Relaxed structures from a DFT study of In on Hf's site near the interface of amorphous HfO2 on amorphous InGaZn4O7

They can include metastable forms and reference structures, such as a clean host or a free molecule. Learned potentials proposed many of the starting structures, and made any amorphous part.

A periodic cell (Ga11Hf39In12O157Zn44, charge -1), relaxed in r2SCAN:
263
Lattice="11 0 0 0 11 0 0 0 26.5684" pbc="T T T"
O 4.389 8.599 0.159
O 10.945 7.102 0.563
O 2.941 6.471 0.686
In 1.442 2.507 0.838
O 6.778 8.954 0.913
O 9.713 9.484 0.868
Zn 7.345 7.091 1.116
Zn 0.152 10.769 1.056
O 6.173 5.537 1.319
Zn 5.907 1.776 1.418
O 1.281 4.465 1.486
Zn 2.859 8.356 1.472
O 1.859 9.952 1.492
O 5.166 10.963 1.525
In 7.992 10.498 1.59
O 10.846 1.561 2.027
Zn 4.432 6.015 1.978
Zn 3.321 0.058 2.146
Zn 10.162 7.924 2.179
O 7.798 1.431 2.32
O 2.616 1.858 2.466
Zn 5.545 9.125 2.502
O 5.399 3.231 2.561
O 8.895 4.121 2.688
Zn 6.92 4.359 2.702
Ga 9.294 2.357 2.784
O 8.424 7.257 2.78
O 4.245 7.796 2.89
Zn 1.474 5.178 3.222
O 3.455 5.417 3.614
O 0.119 6.51 3.648
O 7.045 9.954 3.574
Zn 0.986 1.851 3.71
In 3.734 3.214 3.721
O 10.273 9.181 3.889
O 3.982 10.605 4.006
In 9.036 5.726 4.124
Zn 5.787 0.251 4.351
O 1.723 3.528 4.445
O 9.969 1.888 4.519
Zn 8.226 8.738 4.498
O 7.079 4.905 4.618
Ga 3.616 7.042 4.62
O 2.197 8.366 4.554
Zn 10.174 10.947 4.708
Ga 0.412 7.963 4.753
O 5.035 2.08 5.012
O 1.266 0.308 5.09
Ga 2.737 10.041 5.163
Zn 6.368 3.383 5.478
O 8.28 7.214 5.669
O 5.052 7.396 5.715
Zn 1.054 4.714 5.915
O 10.052 4.985 5.859
Zn 9.571 3.093 6.104
Zn 6.533 6.165 6.107
O 8.898 10.372 6.054
O 2.394 6.119 6.245
O 6.01 10.863 6.353
Ga 1.173 1.382 6.634
O 0.107 7.953 6.557
Zn 4.669 1.319 6.737
O 7.776 2.437 6.691
Zn 5.363 9.005 6.739
Ga 7.709 0.515 6.876
O 0.471 3.034 6.925
O 5.349 4.528 6.869
O 3.293 9.504 6.875
In 9.47 6.608 7.332
O 2.848 1.146 7.369
Zn 10.233 9.593 7.369
Zn 3.715 5.336 7.48
Zn 1.988 7.701 7.55
O 0.047 0.368 7.686
O 7.622 5.562 7.966
O 6.349 8.371 8.334
In 6.577 3.691 8.421
O 5.219 2.057 8.461
Ga 2.661 10.493 8.452
O 7.742 0.292 8.678
Zn 0.646 3.912 8.729
O 10.689 5.593 8.726
O 9.411 8.414 8.71
O 3.482 6.946 8.834
O 1.409 9.16 8.795
O 2.612 4.187 8.871
Zn 3.318 2.397 9.198
Ga 0.213 0.951 9.443
Zn 5.778 0.564 9.512
Zn 4.65 8.39 9.46
In 6.756 6.494 9.626
O 4.198 10.29 9.556
O 2.033 0.825 9.8
O 10.675 2.632 9.818
In 7.736 9.378 9.755
O 5.352 4.926 10.008
Zn 8.326 1.372 10.403
O 7.375 3.138 10.388
In 3.297 5.552 10.442
In 10.956 9.013 10.354
O 10.067 10.937 10.41
Ga 10.303 5.953 10.467
O 8.447 6.123 10.875
O 6.063 8.039 10.853
O 6.899 0.043 10.983
O 4.072 2.152 11.028
O 0.583 7.145 11.026
Zn 5.588 3.394 11.37
O 8.997 8.828 11.412
In 3.343 0.041 11.494
Zn 8.442 4.272 11.63
O 10.443 4.577 11.716
Zn 10.761 2.631 11.79
O 1.638 9.821 11.872
O 2.296 4.644 12.068
O 3.749 6.939 12.066
Zn 2.095 7.981 12.139
O 9.072 1.647 12.291
Zn 2.746 2.722 12.397
Zn 9.183 10.564 12.353
Zn 8.336 7.435 12.55
Ga 5.187 8.012 12.604
O 4.745 9.814 12.553
Zn 6.288 0.006 12.817
O 1.035 1.878 12.996
O 5.14 4.105 13.147
Zn 0.543 5.481 13.084
O 3.709 0.984 13.44
O 6.605 7.107 13.408
O 8.206 4.149 13.564
Zn 3.491 5.192 13.595
O 6.507 1.765 13.739
O 1.411 7.147 13.74
O 7.666 10.036 13.711
Zn 1.086 10.929 13.667
O 10.363 9.999 13.835
Ga 8.277 2.312 13.857
Zn 6.506 5.149 13.943
O 9.581 6.669 13.871
Zn 10.76 8.158 14.292
O 2.97 3.264 14.39
O 4.493 8.254 14.634
Zn 4.084 10.3 14.578
Hf 4.794 2.279 14.694
O 10.941 4.311 14.664
O 2.195 9.784 14.898
Hf 1.167 2.756 15.022
O 9.335 1.577 15.18
Hf 8.815 10.404 15.297
Hf 9.27 5.282 15.353
O 3.116 5.804 15.428
Hf 2.568 7.754 15.387
O 7.236 5.824 15.64
In 6.455 7.76 15.567
O 1.029 0.936 15.658
O 4.784 0.683 15.996
O 8.496 8.458 15.976
O 5.117 3.758 16.056
O 0.64 7.925 16.13
O 8.233 3.756 16.262
O 7.535 0.443 16.506
O 10.324 10.061 16.57
O 1.883 3.377 16.847
Hf 1.342 10.306 16.873
Hf 3.445 4.718 17.131
O 9.786 6.078 17.137
O 5.248 6.409 17.115
O 5.846 9.058 17.053
Hf 8.736 2.048 17.221
O 2.888 8.744 17.192
Hf 6.598 4.675 17.395
Hf 10.037 8.106 17.362
Hf 5.853 0.021 17.651
O 1.964 0.703 18.126
O 10.264 3.528 18.081
Hf 4.438 7.886 18.216
O 10.149 1.031 18.311
O 7.235 2.814 18.327
O 2.942 6.211 18.403
Hf 0.921 2.315 18.527
O 4.877 4.197 18.532
O 0.292 9.371 18.631
O 7.672 5.788 18.764
O 8.729 8.638 18.891
O 7.491 0.242 18.989
O 4.707 9.852 18.971
O 5.09 1.452 19.232
Hf 9.565 5.112 19.196
O 2.289 3.752 19.326
O 0.307 6.811 19.419
Hf 9.361 10.578 19.563
O 5.621 7.395 19.854
Hf 4.173 3.184 20.112
Hf 1.837 5.628 20.15
Hf 7.189 1.945 20.299
Hf 7.65 7.661 20.288
O 8.63 3.606 20.376
Hf 1.036 8.706 20.357
O 0.604 1.955 20.528
O 2.375 10.259 20.562
Hf 4.338 10.924 20.565
O 2.736 7.546 20.687
O 8.962 1.083 20.846
O 10.914 4.635 20.774
O 8.967 6.382 20.954
O 5.893 3.362 21.132
O 10.866 10.295 21.054
O 3.32 1.613 21.21
O 3.605 4.994 21.234
O 8.346 9.477 21.282
O 6.159 0.471 21.431
Hf 9.985 2.709 21.573
Hf 4.682 7.329 21.687
Hf 1.564 0.664 21.832
O 4.695 9.402 21.911
O 10.945 7.951 22.084
O 6.703 7.95 22.17
O 1.399 5.897 22.349
Hf 10.212 5.86 22.482
O 7.875 2.5 22.691
O 5.76 5.845 22.675
Hf 6.581 10.001 22.721
Hf 9.876 9.831 22.849
O 10.828 1.111 22.952
O 1.751 3.241 22.97
Hf 6.55 4.024 22.98
O 1.631 9.697 23.023
O 10.306 3.896 23.222
Hf 2.975 4.659 23.175
O 3.57 7.234 23.39
O 8.286 5.449 23.459
Hf 1.542 7.686 23.461
O 4.635 3.445 23.644
O 8.273 10.845 23.569
O 2.338 0.969 23.794
O 8.83 8.229 23.789
Hf 7.101 7.038 24.102
O 5.722 0.557 24.239
Hf 0.546 2.439 24.475
O 10.968 6.694 24.499
O 6.046 8.852 24.521
Hf 7.764 1.475 24.659
O 10.768 9.649 24.745
Hf 4.054 1.849 24.854
Zn 9.144 4.103 24.913
O 2.473 5.637 24.901
O 7.181 3.545 24.987
Hf 1.828 10.404 25.014
O 9.547 2.06 25.122
O 5.589 6.088 25.276
O 2.143 8.384 25.29
Hf 3.905 7.14 25.498
O 2.398 2.878 25.59
Hf 9.844 8.071 25.647
O 10.992 4.072 25.76
O 3.658 10.993 25.768
O 8.184 6.97 25.919
O 0.81 0.856 26.062
Hf 5.558 10.158 26.067
O 7.279 0.373 26.33
Zn 5.9 4.372 26.275
O 5.1 2.575 26.377
Hf 1.084 5.629 26.415

A periodic cell (Ga11Hf39In12O157Zn44, charge -1), relaxed in r2SCAN:
263
Lattice="11 0 0 0 11 0 0 0 26.5684" pbc="T T T"
O 4.383 8.574 0.132
O 10.943 7.111 0.57
O 2.916 6.464 0.658
In 1.502 2.533 0.781
O 6.752 8.947 0.94
O 9.708 9.494 0.905
Zn 0.131 10.802 1.037
Zn 7.334 7.094 1.123
O 6.161 5.538 1.323
Zn 5.902 1.764 1.416
O 1.288 4.471 1.437
Zn 2.838 8.354 1.441
O 1.843 9.954 1.43
O 5.167 10.953 1.527
In 7.974 10.492 1.604
O 10.866 1.593 1.989
Zn 4.418 6.031 1.96
Zn 3.311 0.047 2.109
Zn 10.161 7.938 2.189
O 7.809 1.436 2.299
O 2.635 1.861 2.414
Zn 5.515 9.135 2.537
O 5.426 3.208 2.579
Ga 9.305 2.368 2.746
O 8.9 4.133 2.659
Zn 6.926 4.357 2.696
O 8.418 7.264 2.783
O 4.2 7.801 2.872
Zn 1.475 5.181 3.178
O 3.458 5.401 3.571
O 0.124 6.522 3.638
O 7.028 9.962 3.59
Zn 0.99 1.84 3.666
In 3.739 3.207 3.703
O 10.25 9.188 3.92
O 3.974 10.607 3.983
In 9.038 5.724 4.107
Zn 5.772 0.247 4.388
O 1.716 3.517 4.391
O 9.957 1.893 4.49
Zn 8.207 8.73 4.483
O 7.09 4.895 4.613
Ga 3.577 7.024 4.612
O 2.183 8.393 4.56
Zn 10.138 10.963 4.713
Ga 0.408 7.969 4.762
O 5.024 2.076 5.021
O 1.263 0.321 5.068
Ga 2.738 10.062 5.159
Zn 6.371 3.372 5.471
O 8.271 7.22 5.663
O 5.04 7.4 5.68
O 10.038 4.981 5.838
Zn 1.035 4.702 5.85
Zn 9.556 3.083 6.083
O 2.376 6.109 6.113
Zn 6.514 6.167 6.074
O 8.875 10.409 6.085
O 5.994 10.861 6.388
Ga 1.179 1.382 6.615
O 0.104 7.968 6.574
O 7.769 2.44 6.715
Zn 4.678 1.338 6.764
O 5.344 4.513 6.846
Zn 5.308 8.979 6.786
Ga 7.676 0.524 6.932
O 0.465 3.034 6.884
O 3.29 9.54 6.881
In 9.455 6.61 7.312
O 2.85 1.165 7.361
Zn 3.706 5.355 7.371
Zn 10.201 9.616 7.354
Zn 1.996 7.745 7.505
O 0.047 0.383 7.68
O 7.599 5.585 7.944
In 6.565 3.724 8.429
O 6.248 8.393 8.401
O 5.223 2.08 8.489
Ga 2.688 10.535 8.484
O 3.469 6.923 8.605
O 7.693 0.317 8.749
Zn 0.63 3.921 8.674
O 10.665 5.591 8.686
O 9.359 8.454 8.717
O 2.584 4.203 8.841
O 1.436 9.202 8.798
Zn 3.316 2.437 9.207
Ga 0.25 0.997 9.423
Zn 5.765 0.62 9.607
In 6.74 6.553 9.586
Zn 4.539 8.362 9.588
O 4.211 10.323 9.636
O 2.058 0.88 9.799
O 10.659 2.664 9.795
In 7.688 9.415 9.83
O 5.338 5 10.023
In 3.241 5.647 10.324
In 10.916 9.025 10.254
O 7.374 3.19 10.412
Ga 10.315 5.969 10.429
O 10.109 10.983 10.393
Zn 8.288 1.414 10.455
O 8.468 6.156 10.825
O 0.588 7.187 10.906
O 6.266 8.093 10.93
O 4.088 2.223 11.031
O 6.885 0.079 11.107
O 3.712 7.529 11.266
Zn 5.577 3.485 11.382
O 9.039 8.949 11.479
In 3.424 0.074 11.56
Zn 8.454 4.335 11.641
O 10.484 4.614 11.695
Zn 10.784 2.667 11.759
O 1.66 9.958 11.922
O 2.475 4.838 12.12
Zn 2.039 8.062 12.081
O 9.108 1.655 12.326
Zn 9.469 10.68 12.305
Zn 2.774 2.848 12.382
Zn 8.299 7.465 12.44
Ga 5.109 7.944 12.527
O 4.814 9.774 12.86
O 1.077 1.968 12.953
Zn 6.486 10.865 12.989
Zn 0.646 5.432 13.05
O 5.23 4.095 13.226
O 3.764 1.097 13.417
O 6.616 7.15 13.377
O 8.214 4.175 13.56
O 1.279 7.185 13.607
Zn 1.181 10.943 13.659
O 6.598 1.701 13.85
Zn 3.593 5.249 13.819
Ga 8.324 2.35 13.903
O 9.447 6.698 13.862
O 10.383 10.066 13.894
Zn 6.533 5.255 13.99
O 4.072 7.208 13.961
O 7.548 9.795 14.186
Zn 10.636 8.148 14.276
O 2.984 3.336 14.377
O 10.957 4.322 14.63
Zn 4.076 10.523 14.607
Hf 4.858 2.383 14.679
O 2.37 9.714 14.819
Hf 1.198 2.763 15.023
O 9.436 1.639 15.217
Hf 2.518 7.62 15.248
Hf 9.281 5.304 15.324
In 6.909 8.017 15.361
Hf 9.019 10.457 15.45
O 1.159 0.859 15.524
O 2.734 5.696 15.718
O 7.249 5.955 15.681
O 4.829 0.746 15.999
O 0.644 7.972 16.011
O 5.059 3.775 16.118
O 8.821 8.462 16.081
O 8.169 3.804 16.212
O 7.657 0.461 16.606
O 10.458 10.105 16.803
Hf 1.485 10.234 16.813
O 1.859 3.263 16.872
O 5.876 9.026 16.861
O 3.025 8.646 16.993
O 9.835 6.026 17.116
O 5.125 6.274 17.111
Hf 8.767 2.162 17.236
Hf 3.36 4.721 17.341
Hf 6.555 4.732 17.38
Hf 10.3 7.981 17.514
Hf 5.887 0.013 17.61
O 1.942 0.663 18.1
O 10.259 3.532 18.067
Hf 4.497 7.85 18.096
O 7.241 2.828 18.33
O 10.096 1.068 18.382
Hf 0.899 2.269 18.53
O 0.785 9.097 18.548
O 4.915 4.211 18.622
O 2.965 6.289 18.629
O 7.681 5.848 18.749
O 4.716 9.852 18.877
O 8.908 8.623 18.959
O 7.39 0.18 19.073
O 5.096 1.465 19.218
Hf 9.569 5.126 19.193
O 2.292 3.802 19.268
O 0.184 6.66 19.304
Hf 9.253 10.617 19.59
O 5.614 7.422 19.833
Hf 4.169 3.199 20.156
Hf 1.762 5.611 20.239
Hf 7.155 1.973 20.304
Hf 7.663 7.649 20.268
O 8.615 3.6 20.387
Hf 1.096 8.796 20.435
O 0.592 1.963 20.527
Hf 4.372 10.926 20.518
O 2.408 10.301 20.635
O 10.88 4.619 20.807
O 8.908 1.099 20.887
O 8.915 6.35 20.995
O 2.59 7.501 20.992
O 10.822 10.298 20.99
O 3.343 1.615 21.191
O 5.884 3.366 21.168
O 3.515 4.889 21.333
O 8.304 9.49 21.29
O 6.129 0.503 21.465
Hf 9.966 2.721 21.581
Hf 4.698 7.298 21.688
O 4.74 9.379 21.835
Hf 1.579 0.744 21.871
O 10.937 7.876 22.052
O 6.719 7.917 22.166
O 1.342 5.759 22.433
Hf 10.148 5.872 22.546
O 7.855 2.509 22.733
O 5.769 5.829 22.661
Hf 6.614 9.976 22.676
O 1.622 3.008 22.848
Hf 9.937 9.81 22.866
O 10.8 1.056 22.981
Hf 6.51 4.01 23.03
O 1.435 9.671 23.002
Hf 2.827 4.441 23.229
O 10.256 3.875 23.254
O 3.656 7.342 23.427
Hf 1.609 7.617 23.381
O 8.264 5.426 23.529
O 4.59 3.398 23.64
O 8.29 10.814 23.57
O 2.456 0.837 23.767
O 8.882 8.181 23.761
Hf 7.101 7.048 24.11
O 5.715 0.573 24.267
Hf 0.432 2.416 24.501
O 10.987 6.706 24.508
O 6.1 8.878 24.507
Hf 7.746 1.433 24.65
O 2.465 5.647 24.844
O 10.709 9.722 24.826
Hf 4.068 1.782 24.863
O 7.132 3.501 25.033
Zn 9.083 4.095 24.961
Hf 1.802 10.366 25.009
O 9.506 2.047 25.191
O 2.119 8.363 25.241
O 5.603 6.071 25.27
O 2.35 2.934 25.421
Hf 3.91 7.114 25.48
Hf 9.856 8.081 25.652
O 10.952 4.091 25.753
O 3.64 10.972 25.818
O 8.177 7.015 25.93
O 0.838 0.89 26.046
Hf 5.553 10.136 26.079
O 7.263 0.358 26.338
Zn 5.862 4.354 26.305
O 4.998 2.587 26.425
Hf 1.067 5.655 26.373

A periodic cell (Ga11Hf39In12O157Zn44, charge +2, net moment 1 μB), relaxed in r2SCAN:
263
Lattice="11 0 0 0 11 0 0 0 26.5684" pbc="T T T"
O 4.397 8.574 0.103
O 10.94 7.096 0.573
O 2.935 6.453 0.663
In 1.427 2.531 0.822
O 9.699 9.469 0.911
O 6.735 8.951 0.958
Zn 0.098 10.796 1.039
Zn 7.331 7.108 1.145
O 1.879 9.984 1.214
O 6.155 5.556 1.331
Zn 5.923 1.772 1.45
Zn 2.858 8.367 1.426
O 1.27 4.479 1.477
O 5.168 10.984 1.492
In 7.976 10.477 1.625
O 10.819 1.571 2.007
Zn 4.405 6.019 1.992
Zn 3.301 0.069 2.063
Zn 10.15 7.91 2.203
O 7.772 1.433 2.3
O 2.594 1.853 2.438
O 5.343 3.253 2.508
Zn 5.501 9.146 2.551
O 8.855 4.128 2.681
Zn 6.883 4.361 2.717
Ga 9.266 2.366 2.773
O 8.401 7.266 2.802
O 4.186 7.81 2.866
Zn 1.445 5.188 3.219
O 3.433 5.418 3.617
O 7.013 9.966 3.598
Zn 0.957 1.854 3.69
In 3.699 3.213 3.715
O 0.091 6.521 3.654
O 10.243 9.191 3.912
O 3.96 10.593 3.937
In 9.009 5.721 4.13
Zn 5.749 0.261 4.373
O 1.692 3.528 4.43
O 9.936 1.894 4.507
Zn 8.195 8.726 4.495
O 7.043 4.905 4.618
Ga 3.576 7.048 4.622
O 2.163 8.377 4.551
Zn 10.134 10.959 4.712
Ga 0.382 7.97 4.772
O 5.013 2.093 5.002
O 1.257 0.323 5.064
Ga 2.725 10.056 5.129
Zn 6.347 3.39 5.503
O 8.245 7.213 5.681
O 5.027 7.414 5.699
Zn 1.027 4.715 5.902
O 10.025 4.984 5.861
Zn 9.546 3.091 6.099
Zn 6.496 6.174 6.101
O 8.866 10.401 6.077
O 2.369 6.125 6.24
O 5.982 10.886 6.375
Ga 1.169 1.391 6.607
O 0.074 7.959 6.579
O 7.75 2.452 6.719
Zn 5.348 9.015 6.733
Zn 4.663 1.36 6.756
O 3.287 9.536 6.846
Ga 7.677 0.536 6.903
O 0.448 3.031 6.921
O 5.326 4.533 6.888
In 9.438 6.599 7.329
Zn 10.181 9.6 7.345
O 2.84 1.18 7.363
Zn 3.687 5.34 7.479
Zn 1.971 7.701 7.538
O 0.082 0.34 7.675
O 7.592 5.576 7.989
In 6.563 3.71 8.438
O 6.334 8.389 8.35
Ga 2.657 10.513 8.413
O 5.204 2.072 8.506
O 7.712 0.316 8.716
Zn 0.629 3.919 8.71
O 10.678 5.604 8.717
O 9.388 8.437 8.741
O 3.477 6.947 8.822
O 1.463 9.145 8.818
O 2.589 4.203 8.905
Zn 3.309 2.417 9.2
Ga 0.222 0.973 9.409
Zn 4.609 8.409 9.438
Zn 5.774 0.569 9.548
In 6.701 6.531 9.623
O 4.191 10.313 9.552
O 2.034 0.844 9.789
O 10.655 2.638 9.814
In 7.715 9.398 9.791
O 5.327 4.953 10.059
In 10.936 8.985 10.271
Zn 8.292 1.406 10.405
O 7.347 3.159 10.421
O 10.111 10.931 10.385
In 3.269 5.587 10.45
Ga 10.282 5.948 10.451
O 8.427 6.169 10.848
O 6.009 8.106 10.87
O 6.91 0.048 11.043
O 0.539 7.154 11.037
O 4.03 2.157 11.079
In 3.305 0.044 11.438
Zn 5.559 3.414 11.391
O 8.967 8.928 11.498
Zn 8.399 4.326 11.627
O 10.407 4.586 11.716
Zn 10.755 2.658 11.776
O 1.605 9.858 11.912
O 2.278 4.676 12.112
O 3.682 6.998 12.057
Zn 2.008 7.998 12.161
O 9.081 1.629 12.294
Zn 2.679 2.76 12.347
Zn 9.464 10.663 12.272
Zn 8.315 7.427 12.491
Ga 5.134 8.031 12.607
O 4.738 9.916 12.603
Zn 6.468 10.878 12.889
O 1.015 1.862 12.994
Zn 0.493 5.514 13.091
O 5.139 4.079 13.203
O 6.578 7.08 13.336
O 3.633 0.937 13.49
O 8.164 4.158 13.559
Zn 3.48 5.145 13.635
Zn 1.115 10.904 13.671
O 6.53 1.691 13.756
Ga 8.273 2.328 13.844
O 9.558 6.646 13.807
O 1.324 7.189 13.781
O 10.299 10.068 13.927
Zn 6.473 5.191 13.985
O 7.336 9.758 14.202
O 2.984 3.111 14.345
Zn 10.62 8.161 14.379
O 4.491 8.244 14.589
Zn 4.14 10.262 14.608
Hf 4.858 2.298 14.736
O 10.918 4.281 14.651
O 2.234 9.829 14.903
Hf 1.128 2.717 15.027
O 9.332 1.59 15.166
Hf 9.245 5.292 15.305
Hf 2.589 7.756 15.333
O 3.051 5.774 15.433
In 6.674 7.971 15.384
Hf 8.829 10.413 15.388
O 0.94 0.92 15.724
O 7.238 5.941 15.655
O 4.814 0.641 15.965
O 8.829 8.408 15.991
O 5.133 3.743 16.067
O 0.646 8.156 16.13
O 8.189 3.785 16.224
O 7.559 0.489 16.554
O 1.907 3.363 16.805
O 10.207 10.19 16.948
Hf 1.383 10.267 16.89
O 5.953 9.007 17.042
O 9.861 5.96 17.102
O 5.168 6.301 17.125
O 2.978 8.728 17.111
Hf 8.747 2.115 17.188
Hf 3.445 4.768 17.213
Hf 6.592 4.73 17.387
Hf 10.237 7.91 17.557
Hf 5.865 0.001 17.654
O 2.045 0.659 18.139
O 10.253 3.398 18.112
Hf 4.509 7.879 18.149
O 10.196 0.936 18.256
O 7.272 2.832 18.327
Hf 1.013 2.287 18.487
O 4.902 4.187 18.544
O 2.909 6.258 18.462
O 0.588 9.188 18.628
O 7.704 5.824 18.759
O 8.826 8.559 18.923
O 7.461 0.181 19.016
O 4.711 9.845 18.95
O 5.123 1.449 19.219
Hf 9.577 5.065 19.215
O 2.314 3.772 19.261
O 0.173 6.651 19.263
Hf 9.29 10.516 19.583
O 5.613 7.371 19.837
Hf 4.188 3.191 20.12
Hf 1.789 5.614 20.167
Hf 7.192 1.95 20.278
Hf 7.659 7.587 20.272
O 8.623 3.61 20.409
O 0.629 1.952 20.485
Hf 1.125 8.801 20.458
Hf 4.388 10.931 20.564
O 2.423 10.301 20.655
O 8.979 1.11 20.776
O 10.929 4.601 20.778
O 2.67 7.504 20.818
O 8.943 6.313 21.008
O 10.849 10.311 21.034
O 5.91 3.358 21.129
O 3.365 1.627 21.209
O 3.567 4.942 21.244
O 8.341 9.463 21.259
O 6.187 0.477 21.44
Hf 10.012 2.708 21.564
Hf 4.703 7.299 21.685
Hf 1.587 0.74 21.864
O 4.745 9.376 21.876
O 10.967 7.89 22.047
O 6.734 7.905 22.154
O 1.378 5.814 22.378
Hf 10.196 5.859 22.546
O 5.794 5.817 22.648
O 7.893 2.488 22.723
Hf 6.646 9.952 22.667
O 1.742 3.098 22.915
Hf 9.971 9.769 22.881
O 10.829 1.123 22.956
Hf 6.531 3.99 22.979
O 1.474 9.673 23.04
O 10.324 3.885 23.225
Hf 2.925 4.565 23.173
O 3.614 7.238 23.398
Hf 1.584 7.633 23.435
O 8.329 10.793 23.548
O 4.626 3.41 23.623
O 8.28 5.363 23.575
O 8.905 8.139 23.744
O 2.401 0.873 23.807
Hf 7.117 7.035 24.107
O 5.75 0.573 24.239
Hf 0.534 2.421 24.494
O 10.992 6.683 24.508
O 6.128 8.863 24.492
Hf 7.765 1.383 24.642
Hf 4.054 1.785 24.799
O 10.728 9.684 24.832
Zn 9.13 4.047 24.906
O 2.473 5.606 24.867
O 7.125 3.453 25.033
O 9.523 2.099 25.148
Hf 1.823 10.363 25.097
O 5.614 6.063 25.253
O 2.139 8.34 25.266
Hf 3.912 7.093 25.488
O 2.443 2.86 25.561
Hf 9.851 8.062 25.676
O 0.018 4.053 25.751
O 3.689 10.994 25.781
O 8.16 7.022 25.936
O 0.792 0.891 26.036
Hf 5.583 10.126 26.067
O 7.326 0.303 26.312
Zn 5.928 4.417 26.307
O 5.197 2.596 26.359
Hf 1.089 5.641 26.405
